Relaxed structures: amorphous La2Sn2O7 on GaN

The learned potential PET-MAD made the insulator by melting and quenching. DFT then relaxed each cell, the stacks only partly.

A periodic stack with two interfaces, and hydrogen caps where the channel is cut (Ga120H18La20N120O79Sn20), relaxed in r2SCAN:
377
Lattice="9.5674 5.5237 0 -9.5674 5.5237 0 0 0 48.3332" pbc="T T T"
Ga -0.002 0.068 0.041
Ga -1.583 2.803 -0.001
Ga -6.379 5.524 0.028
Ga 3.216 5.498 0.009
Ga 1.58 8.358 0.054
Ga -1.585 8.307 0.4
N -3.193 1.864 0.629
N 0.026 1.89 0.648
N -4.769 4.615 0.623
N 1.612 4.608 0.633
N -1.58 4.658 0.618
N -6.303 7.379 0.629
N -3.191 7.373 0.623
N 3.144 7.359 0.645
N 4.829 4.623 0.651
N 7.973 4.644 0.653
N -7.996 4.66 0.695
N 0.01 7.363 0.653
Ga -3.191 1.85 2.574
Ga 3.197 1.846 2.571
Ga 0.006 1.859 2.584
Ga -7.973 4.614 2.616
Ga -4.779 4.604 2.568
Ga -1.593 4.614 2.557
Ga 1.595 4.601 2.57
Ga 4.788 4.603 2.586
Ga 7.971 4.635 2.638
Ga -3.219 7.348 2.608
Ga 0.023 7.345 2.627
Ga 3.188 7.36 2.586
N 0 0 3.237
N -4.784 2.762 3.237
N -1.595 2.762 3.237
N 1.595 2.762 3.237
N 4.784 2.762 3.237
N -6.378 5.524 3.237
N -3.189 5.524 3.237
N 0 5.524 3.237
N 3.189 5.524 3.237
N 6.378 5.524 3.237
N -1.595 8.286 3.237
N 1.595 8.286 3.237
Ga 0 0 5.194
Ga -4.784 2.762 5.194
Ga -1.595 2.762 5.194
Ga 1.595 2.762 5.194
Ga 4.784 2.762 5.194
Ga -6.378 5.524 5.194
Ga -3.189 5.524 5.194
Ga 0 5.524 5.194
Ga 3.189 5.524 5.194
Ga 6.378 5.524 5.194
Ga -1.595 8.286 5.194
Ga 1.595 8.286 5.194
N -3.189 1.841 5.835
N 0 1.841 5.835
N 3.189 1.841 5.835
N -7.973 4.603 5.835
N -4.784 4.603 5.835
N -1.595 4.603 5.835
N 1.595 4.603 5.835
N 4.784 4.603 5.835
N 7.973 4.603 5.835
N -3.189 7.365 5.835
N 0 7.365 5.835
N 3.189 7.365 5.835
Ga -3.189 1.841 7.792
Ga 0 1.841 7.792
Ga 3.189 1.841 7.792
Ga -7.973 4.603 7.792
Ga -4.784 4.603 7.792
Ga -1.595 4.603 7.792
Ga 1.595 4.603 7.792
Ga 4.784 4.603 7.792
Ga 7.973 4.603 7.792
Ga -3.189 7.365 7.792
Ga 0 7.365 7.792
Ga 3.189 7.365 7.792
N 0 0 8.432
N -4.784 2.762 8.432
N -1.595 2.762 8.432
N 1.595 2.762 8.432
N 4.784 2.762 8.432
N -6.378 5.524 8.432
N -3.189 5.524 8.432
N 0 5.524 8.432
N 3.189 5.524 8.432
N 6.378 5.524 8.432
N -1.595 8.286 8.432
N 1.595 8.286 8.432
Ga 0 0 10.389
Ga -4.784 2.762 10.389
Ga -1.595 2.762 10.389
Ga 1.595 2.762 10.389
Ga 4.784 2.762 10.389
Ga -6.378 5.524 10.389
Ga -3.189 5.524 10.389
Ga 0 5.524 10.389
Ga 3.189 5.524 10.389
Ga 6.378 5.524 10.389
Ga -1.595 8.286 10.389
Ga 1.595 8.286 10.389
N -3.189 1.841 11.029
N 0 1.841 11.029
N 3.189 1.841 11.029
N -7.973 4.603 11.029
N -4.784 4.603 11.029
N -1.595 4.603 11.029
N 1.595 4.603 11.029
N 4.784 4.603 11.029
N 7.973 4.603 11.029
N -3.189 7.365 11.029
N 0 7.365 11.029
N 3.189 7.365 11.029
H -3.189 1.841 12.049
H 0 1.841 12.049
H 3.189 1.841 12.049
H -7.973 4.603 12.049
H -1.595 4.603 12.049
H 4.784 4.603 12.049
H -3.189 7.365 12.049
H 0 7.365 12.049
H 3.189 7.365 12.049
H -3.189 1.841 16.009
H 0 1.841 16.009
H 3.189 1.841 16.009
H -7.973 4.603 16.009
H -1.595 4.603 16.009
H 4.784 4.603 16.009
H -3.189 7.365 16.009
H 0 7.365 16.009
H 3.189 7.365 16.009
N -3.189 1.841 17.029
N 0 1.841 17.029
N 3.189 1.841 17.029
N -7.973 4.603 17.029
N -4.784 4.603 17.029
N -1.595 4.603 17.029
N 1.595 4.603 17.029
N 4.784 4.603 17.029
N 7.973 4.603 17.029
N -3.189 7.365 17.029
N 0 7.365 17.029
N 3.189 7.365 17.029
Ga 0 0 17.669
Ga -4.784 2.762 17.669
Ga -1.595 2.762 17.669
Ga 1.595 2.762 17.669
Ga 4.784 2.762 17.669
Ga -6.378 5.524 17.669
Ga -3.189 5.524 17.669
Ga 0 5.524 17.669
Ga 3.189 5.524 17.669
Ga 6.378 5.524 17.669
Ga -1.595 8.286 17.669
Ga 1.595 8.286 17.669
N 0 0 19.626
N -4.784 2.762 19.626
N -1.595 2.762 19.626
N 1.595 2.762 19.626
N 4.784 2.762 19.626
N -6.378 5.524 19.626
N -3.189 5.524 19.626
N 0 5.524 19.626
N 3.189 5.524 19.626
N 6.378 5.524 19.626
N -1.595 8.286 19.626
N 1.595 8.286 19.626
Ga -3.189 1.841 20.266
Ga 0 1.841 20.266
Ga 3.189 1.841 20.266
Ga -7.973 4.603 20.266
Ga -4.784 4.603 20.266
Ga -1.595 4.603 20.266
Ga 1.595 4.603 20.266
Ga 4.784 4.603 20.266
Ga 7.973 4.603 20.266
Ga -3.189 7.365 20.266
Ga 0 7.365 20.266
Ga 3.189 7.365 20.266
N -3.189 1.841 22.223
N 0 1.841 22.223
N 3.189 1.841 22.223
N -7.973 4.603 22.223
N -4.784 4.603 22.223
N -1.595 4.603 22.223
N 1.595 4.603 22.223
N 4.784 4.603 22.223
N 7.973 4.603 22.223
N -3.189 7.365 22.223
N 0 7.365 22.223
N 3.189 7.365 22.223
Ga 0 0 22.863
Ga -4.784 2.762 22.863
Ga -1.595 2.762 22.863
Ga 1.595 2.762 22.863
Ga 4.784 2.762 22.863
Ga -6.378 5.524 22.863
Ga -3.189 5.524 22.863
Ga 0 5.524 22.863
Ga 3.189 5.524 22.863
Ga 6.378 5.524 22.863
Ga -1.595 8.286 22.863
Ga 1.595 8.286 22.863
N 0 0 24.82
N -4.784 2.762 24.82
N -1.595 2.762 24.82
N 1.595 2.762 24.82
N 4.784 2.762 24.82
N -6.378 5.524 24.82
N -3.189 5.524 24.82
N 0 5.524 24.82
N 3.189 5.524 24.82
N 6.378 5.524 24.82
N -1.595 8.286 24.82
N 1.595 8.286 24.82
Ga -4.806 4.589 25.443
Ga -1.588 4.595 25.434
Ga -3.199 7.373 25.434
Ga 0.009 1.84 25.479
Ga 3.191 1.847 25.504
Ga 1.599 4.606 25.472
Ga 4.775 4.593 25.495
Ga 7.969 4.604 25.453
Ga 0.01 7.368 25.459
Ga 3.19 7.364 25.478
Ga 6.379 7.36 25.469
Ga 1.593 10.121 25.474
N 0.031 1.811 27.449
N -4.85 4.555 27.38
N -1.607 4.571 27.368
N 1.586 4.62 27.41
N -3.211 7.347 27.37
N 6.392 7.321 27.41
N 0.016 7.37 27.402
N 3.199 7.351 27.424
N -1.616 10.095 27.4
N 1.573 10.105 27.421
N 3.186 1.848 27.473
N 4.754 4.555 27.467
Ga -3.233 5.485 27.839
Ga -1.57 2.723 28.045
Ga -0.035 5.523 28.01
Ga -1.601 8.237 27.968
Ga -0.029 11.008 28.023
Ga 1.588 2.8 28.119
Ga -6.407 5.513 28.07
Ga 3.181 5.527 28.094
Ga 6.358 5.48 28.054
Ga 4.791 8.246 28.072
Ga 1.616 8.262 28.104
Ga -4.766 8.239 28.162
O -3.463 5.379 29.671
O -0.127 5.633 29.83
O -1.793 8.124 29.822
O -4.482 2.626 29.899
O -1.464 2.746 29.871
O 1.65 3.151 29.939
O 6.324 5.208 29.889
O -6.685 5.613 29.9
O 1.775 8.308 29.947
O -0.166 10.689 29.903
O 3.147 5.688 29.96
O -4.636 7.936 30.032
Sn -2.916 3.699 30.707
Sn 1.423 5.05 30.808
Sn -3.108 6.905 30.948
Sn 1.513 10.003 30.857
Sn -1.739 9.827 30.951
La 3.043 1.992 31.509
La 5.019 6.335 31.533
O -2.314 5.253 31.917
O 2.54 4.222 32.239
O 0.037 9.213 32.166
O 7.319 5.681 32.271
O -7.88 5.804 32.333
O -2.326 8.247 32.297
O -3.596 2.821 32.379
O 0.672 5.983 32.65
O -4.474 6.733 32.646
Sn -0.461 7.543 33.177
La -0.385 0.816 33.452
O 0.185 3.184 33.907
La -3.443 4.538 33.903
Sn 1.768 4.532 34.087
O 3.162 6.024 34.209
Sn -3.865 7.854 34.211
O -1.984 6.805 34.367
O 3.139 2.905 34.5
O 6.055 4.141 34.606
O 0.428 7.673 35.051
O -0.138 10.359 35.198
O -1.763 1.607 35.312
O -4.605 2.978 35.259
O -4.633 6.54 35.536
O 0.654 4.942 35.847
Sn 3.981 6.864 35.77
Sn -0.633 3.137 35.862
O -2.068 4.661 35.887
O -6.895 5.188 36.042
Sn -6.625 7.191 36.071
Sn -0.913 6.4 36.158
Sn 1.214 9.302 36.175
La 7.287 5.014 36.313
O 1.094 2.294 36.541
O 2.733 8.039 36.825
O 4.782 5.551 36.945
O -1.854 8.07 36.955
La -4.672 4.479 37.162
O 3.473 2.323 37.913
O -1.058 3.111 37.921
O 0.54 9.163 38.038
O -0.387 6.12 38.094
La 1.199 3.95 38.434
O -4.152 2.758 38.617
O 7.102 5.651 38.614
Sn -0.938 7.97 38.835
O -6.027 4.928 38.894
Sn -2.353 2.046 38.96
La 4.959 4.24 39.079
La 2.618 7.91 39.344
O 2.705 5.319 39.615
Sn -6.551 6.636 39.718
O 1.282 2.07 39.797
O -2.602 8.264 39.855
O 0.431 7.656 40.277
O 4.194 2.427 40.579
O -1.802 2.419 40.821
O 5.087 4.925 41.29
O -7.092 5.549 41.421
O 3.145 8.299 41.476
La 0.383 1.287 41.935
O 8.615 5.019 42.045
La -1.572 4.706 42.075
La -3.619 8.227 42.113
La 2.648 5.012 42.163
La 6.28 6.554 42.324
Sn -5.708 4.408 42.449
La 0.387 8.564 42.376
O 0.51 3.706 42.472
O -3.854 3.517 42.702
O -1.623 7.067 42.786
O -4.777 6.107 43.144
O 1.363 6.512 43.389
O 3.715 3.653 43.876
O 2.634 9.403 44.034
O -1.661 1.546 44.07
O 6.514 4.274 44.068
O 4.601 6.358 44.071
O -1.548 4.662 44.244
O 1.351 0.945 44.253
O -0.31 9.342 44.659
Sn 7.977 5.331 45.034
La -5.923 7.085 45.014
La 0.229 3.203 45.09
La -3.426 3.46 45.188
La -1.41 6.742 45.158
La 2.626 7.145 45.23
Sn 4.873 4.683 45.263
Sn -8.166 4.775 45.449
O 5.072 2.945 46.409
O 6.478 5.475 46.438
O 0.189 5.643 46.406
O -3.188 5.651 46.386
O -0.146 0.152 46.516
O 1.904 2.727 46.502
O -1.592 2.889 46.529
O -6.592 5.44 46.542
O 3.434 5.371 46.522
O 4.513 8.224 46.527
O 1.333 8.58 46.59
Ga -3.184 5.526 48.222
Ga 0.042 5.511 48.234
Ga 1.665 2.767 48.29
Ga 4.819 2.818 48.251
Ga 6.381 5.57 48.308
Ga 4.736 8.284 48.315

A periodic stack with two interfaces, and hydrogen caps where the channel is cut (Ga120H18La20N120O79Sn20), relaxed in r2SCAN:
377
Lattice="9.5674 5.5237 0 -9.5674 5.5237 0 0 0 47.1368" pbc="T T T"
Ga -1.565 2.721 0.049
Ga 1.65 2.707 -0.003
Ga -1.598 8.132 0.012
Ga -0.077 10.987 0.028
Ga -4.759 2.766 0.089
Ga -6.429 5.497 0.069
Ga -3.297 5.508 0.09
Ga 1.577 8.277 0.076
N 1.586 4.596 0.55
N -1.631 4.588 0.617
N 4.749 4.631 0.596
N 0.024 7.287 0.631
N 3.193 7.336 0.597
N -6.309 7.354 0.643
N -1.67 10.036 0.615
N -3.177 1.836 0.679
N 0.031 1.793 0.65
N -4.855 4.569 0.718
N -3.215 7.344 0.697
N 1.538 10.107 0.693
Ga 1.594 4.61 2.539
Ga -3.184 1.838 2.613
Ga 0.01 1.834 2.594
Ga -4.794 4.601 2.634
Ga -1.595 4.604 2.577
Ga 4.774 4.606 2.557
Ga 0 7.35 2.587
Ga -6.361 7.368 2.581
Ga -3.198 7.37 2.609
Ga 3.19 7.352 2.576
Ga -1.61 10.112 2.575
Ga 1.586 10.128 2.617
N 0 0 3.237
N -4.784 2.762 3.237
N -1.595 2.762 3.237
N 1.595 2.762 3.237
N 4.784 2.762 3.237
N -6.378 5.524 3.237
N -3.189 5.524 3.237
N 0 5.524 3.237
N 3.189 5.524 3.237
N 6.378 5.524 3.237
N -1.595 8.286 3.237
N 1.595 8.286 3.237
Ga 0 0 5.194
Ga -4.784 2.762 5.194
Ga -1.595 2.762 5.194
Ga 1.595 2.762 5.194
Ga 4.784 2.762 5.194
Ga -6.378 5.524 5.194
Ga -3.189 5.524 5.194
Ga 0 5.524 5.194
Ga 3.189 5.524 5.194
Ga 6.378 5.524 5.194
Ga -1.595 8.286 5.194
Ga 1.595 8.286 5.194
N -3.189 1.841 5.835
N 0 1.841 5.835
N 3.189 1.841 5.835
N -7.973 4.603 5.835
N -4.784 4.603 5.835
N -1.595 4.603 5.835
N 1.595 4.603 5.835
N 4.784 4.603 5.835
N 7.973 4.603 5.835
N -3.189 7.365 5.835
N 0 7.365 5.835
N 3.189 7.365 5.835
Ga -3.189 1.841 7.792
Ga 0 1.841 7.792
Ga 3.189 1.841 7.792
Ga -7.973 4.603 7.792
Ga -4.784 4.603 7.792
Ga -1.595 4.603 7.792
Ga 1.595 4.603 7.792
Ga 4.784 4.603 7.792
Ga 7.973 4.603 7.792
Ga -3.189 7.365 7.792
Ga 0 7.365 7.792
Ga 3.189 7.365 7.792
N 0 0 8.432
N -4.784 2.762 8.432
N -1.595 2.762 8.432
N 1.595 2.762 8.432
N 4.784 2.762 8.432
N -6.378 5.524 8.432
N -3.189 5.524 8.432
N 0 5.524 8.432
N 3.189 5.524 8.432
N 6.378 5.524 8.432
N -1.595 8.286 8.432
N 1.595 8.286 8.432
Ga 0 0 10.389
Ga -4.784 2.762 10.389
Ga -1.595 2.762 10.389
Ga 1.595 2.762 10.389
Ga 4.784 2.762 10.389
Ga -6.378 5.524 10.389
Ga -3.189 5.524 10.389
Ga 0 5.524 10.389
Ga 3.189 5.524 10.389
Ga 6.378 5.524 10.389
Ga -1.595 8.286 10.389
Ga 1.595 8.286 10.389
N -3.189 1.841 11.029
N 0 1.841 11.029
N 3.189 1.841 11.029
N -7.973 4.603 11.029
N -4.784 4.603 11.029
N -1.595 4.603 11.029
N 1.595 4.603 11.029
N 4.784 4.603 11.029
N 7.973 4.603 11.029
N -3.189 7.365 11.029
N 0 7.365 11.029
N 3.189 7.365 11.029
H -3.189 1.841 12.049
H 0 1.841 12.049
H 3.189 1.841 12.049
H -7.973 4.603 12.049
H -1.595 4.603 12.049
H 4.784 4.603 12.049
H -3.189 7.365 12.049
H 0 7.365 12.049
H 3.189 7.365 12.049
H -3.189 1.841 16.009
H 0 1.841 16.009
H 3.189 1.841 16.009
H -7.973 4.603 16.009
H -1.595 4.603 16.009
H 4.784 4.603 16.009
H -3.189 7.365 16.009
H 0 7.365 16.009
H 3.189 7.365 16.009
N -3.189 1.841 17.029
N 0 1.841 17.029
N 3.189 1.841 17.029
N -7.973 4.603 17.029
N -4.784 4.603 17.029
N -1.595 4.603 17.029
N 1.595 4.603 17.029
N 4.784 4.603 17.029
N 7.973 4.603 17.029
N -3.189 7.365 17.029
N 0 7.365 17.029
N 3.189 7.365 17.029
Ga 0 0 17.669
Ga -4.784 2.762 17.669
Ga -1.595 2.762 17.669
Ga 1.595 2.762 17.669
Ga 4.784 2.762 17.669
Ga -6.378 5.524 17.669
Ga -3.189 5.524 17.669
Ga 0 5.524 17.669
Ga 3.189 5.524 17.669
Ga 6.378 5.524 17.669
Ga -1.595 8.286 17.669
Ga 1.595 8.286 17.669
N 0 0 19.626
N -4.784 2.762 19.626
N -1.595 2.762 19.626
N 1.595 2.762 19.626
N 4.784 2.762 19.626
N -6.378 5.524 19.626
N -3.189 5.524 19.626
N 0 5.524 19.626
N 3.189 5.524 19.626
N 6.378 5.524 19.626
N -1.595 8.286 19.626
N 1.595 8.286 19.626
Ga -3.189 1.841 20.266
Ga 0 1.841 20.266
Ga 3.189 1.841 20.266
Ga -7.973 4.603 20.266
Ga -4.784 4.603 20.266
Ga -1.595 4.603 20.266
Ga 1.595 4.603 20.266
Ga 4.784 4.603 20.266
Ga 7.973 4.603 20.266
Ga -3.189 7.365 20.266
Ga 0 7.365 20.266
Ga 3.189 7.365 20.266
N -3.189 1.841 22.223
N 0 1.841 22.223
N 3.189 1.841 22.223
N -7.973 4.603 22.223
N -4.784 4.603 22.223
N -1.595 4.603 22.223
N 1.595 4.603 22.223
N 4.784 4.603 22.223
N 7.973 4.603 22.223
N -3.189 7.365 22.223
N 0 7.365 22.223
N 3.189 7.365 22.223
Ga 0 0 22.863
Ga -4.784 2.762 22.863
Ga -1.595 2.762 22.863
Ga 1.595 2.762 22.863
Ga 4.784 2.762 22.863
Ga -6.378 5.524 22.863
Ga -3.189 5.524 22.863
Ga 0 5.524 22.863
Ga 3.189 5.524 22.863
Ga 6.378 5.524 22.863
Ga -1.595 8.286 22.863
Ga 1.595 8.286 22.863
N 0 0 24.82
N -4.784 2.762 24.82
N -1.595 2.762 24.82
N 1.595 2.762 24.82
N 4.784 2.762 24.82
N -6.378 5.524 24.82
N -3.189 5.524 24.82
N 0 5.524 24.82
N 3.189 5.524 24.82
N 6.378 5.524 24.82
N -1.595 8.286 24.82
N 1.595 8.286 24.82
Ga 3.174 1.836 25.423
Ga -4.786 4.618 25.433
Ga 3.176 7.348 25.449
Ga -3.169 7.366 25.416
Ga -3.169 1.834 25.453
Ga 0.003 1.85 25.53
Ga -1.591 4.623 25.482
Ga 1.603 4.604 25.489
Ga 4.778 4.626 25.472
Ga 7.979 4.606 25.482
Ga 0.006 7.364 25.5
Ga 1.58 10.126 25.46
N -3.153 7.415 27.344
N -3.166 1.843 27.429
N -4.803 4.608 27.406
N 1.65 4.608 27.415
N 7.979 4.63 27.421
N -1.607 4.723 27.414
N -6.362 7.345 27.361
N 3.217 7.322 27.403
N 1.56 10.137 27.373
N 0.002 1.904 27.528
N 4.783 4.619 27.471
N 0.044 7.382 27.471
Ga -4.778 2.762 27.777
Ga -4.776 8.271 27.751
Ga -6.423 5.508 28.02
Ga -0.003 0.021 28.121
Ga 1.669 2.783 28.144
Ga -1.62 2.897 28.12
Ga 0.076 5.514 28.08
Ga 6.4 5.526 28.116
Ga -3.255 5.59 28.08
Ga -1.561 8.318 28.06
Ga 1.657 8.306 28.079
Ga 3.191 5.52 28.232
O -2.068 3.353 29.806
O -6.729 5.71 29.784
O -3.705 6.136 29.77
O 2.207 8.514 29.794
O 2.273 2.928 29.86
O 0.259 5.331 29.906
O -1.644 8.224 29.906
O 6.401 5.525 29.95
O -0.078 10.905 29.959
O 3.191 5.656 30.069
Sn 1.543 10.132 30.846
La -1.765 5.841 30.985
Sn 1.806 4.449 31.063
Sn -2.532 9.542 31.081
La -5.428 6.642 31.483
La -1.723 1.979 31.571
O -5.227 4.251 31.816
La 3.384 7.501 31.908
O 0.318 3.425 32.129
O -3.753 8.385 32.141
O 1.339 8.782 32.266
O 7.892 5.12 32.402
O -7.731 5.986 32.403
O 2.9 3.186 32.616
O 1.747 5.797 32.555
O -2.155 4.416 32.709
O 5.868 7.61 32.795
O -1.418 7.215 33.077
Sn 1.113 2.023 33.372
Sn -4.006 4.022 33.474
O -4.361 6.101 33.742
O -0.737 1.529 33.842
La -0.063 9.558 33.925
La -0.147 5.414 33.989
Sn -3.107 7.733 34.124
O 4.379 5.794 34.16
O -5.853 3.536 34.402
Sn 3.417 4.078 34.361
La 6.688 6.285 34.711
O -2.349 9.459 34.873
O 2.068 2.423 35.063
O 4.741 2.819 35.236
O -3.203 3.605 35.345
O 0.537 7.556 35.267
O 2.076 5.054 35.483
O -8.467 5.299 35.455
La -6.16 5.635 35.597
La 2.951 7.46 35.818
O -2.382 6.78 35.883
O -0.613 4.836 36.267
Sn -2.626 4.758 36.891
O 7.933 6.255 36.877
Sn -0.532 7.03 36.862
La 1.358 3.554 37.179
O 4.832 6.815 37.201
O 2.702 9.472 37.245
O -4.423 5.627 37.394
La -3.906 8.444 37.519
La 0.425 10.732 37.607
O -1.05 8.749 37.8
O 1.141 6.473 37.971
O 3.53 3.76 38.155
Sn 6.588 6.834 38.167
O 1.903 1.394 38.339
O -2.29 3.245 38.266
O -1.577 6.07 38.369
O 6.109 4.939 39.004
La 3.466 6.038 39.072
La -5.881 4.646 39.208
O 1.31 4.474 39.706
Sn -0.035 5.876 39.661
O -3.577 7.66 39.737
O 5.823 7.305 40.039
La -1.585 8.827 40.122
O 8.265 5.693 40.235
O 3.083 8.088 40.153
La 2.682 2.656 40.383
O -8.139 4.803 40.452
O -3.973 4.525 40.558
O 0.302 7.572 40.602
La -2.031 3.258 40.888
O 4.167 5.074 41.14
O -1.466 5.555 41.05
Sn 6.18 5.677 41.116
Sn -3.544 6.312 41.194
O 0.319 2.371 41.278
Sn 0.158 0.401 41.608
O -5.505 6.692 41.575
Sn 1.762 8.533 41.551
O 6.604 3.975 41.97
O 7.468 6.669 42.573
O 0.103 9.552 42.67
O 2.653 3.518 42.829
O 2.129 6.821 42.79
Sn 3.433 5.28 43.016
O -2.96 6.906 43.02
O 4.834 6.848 43.13
O 2.842 9.376 43.1
O 1.305 0.867 43.226
O -2.312 3.873 43.309
La 0.392 3.132 43.846
La -5.693 7.087 44.005
Sn -3.013 2.002 44.237
La -2.277 9.394 44.165
Sn 3.293 7.774 44.312
Sn 1.35 10.221 44.336
Sn -2.061 5.716 44.373
O -0.281 5.153 45.148
O 3.187 5.818 45.078
O 5.114 3.026 45.245
O 1.909 2.656 45.346
O -4.626 2.792 45.341
O 6.396 5.752 45.27
O 1.696 8.412 45.347
O -1.429 2.454 45.374
O -6.657 5.442 45.383
O -3.675 5.532 45.438
O -1.578 7.582 45.353
O -0.281 10.564 45.372
Ga -0.037 5.466 47.017
Ga 3.179 5.506 46.988
Ga 4.84 2.795 47.063
Ga 6.349 5.544 47.112
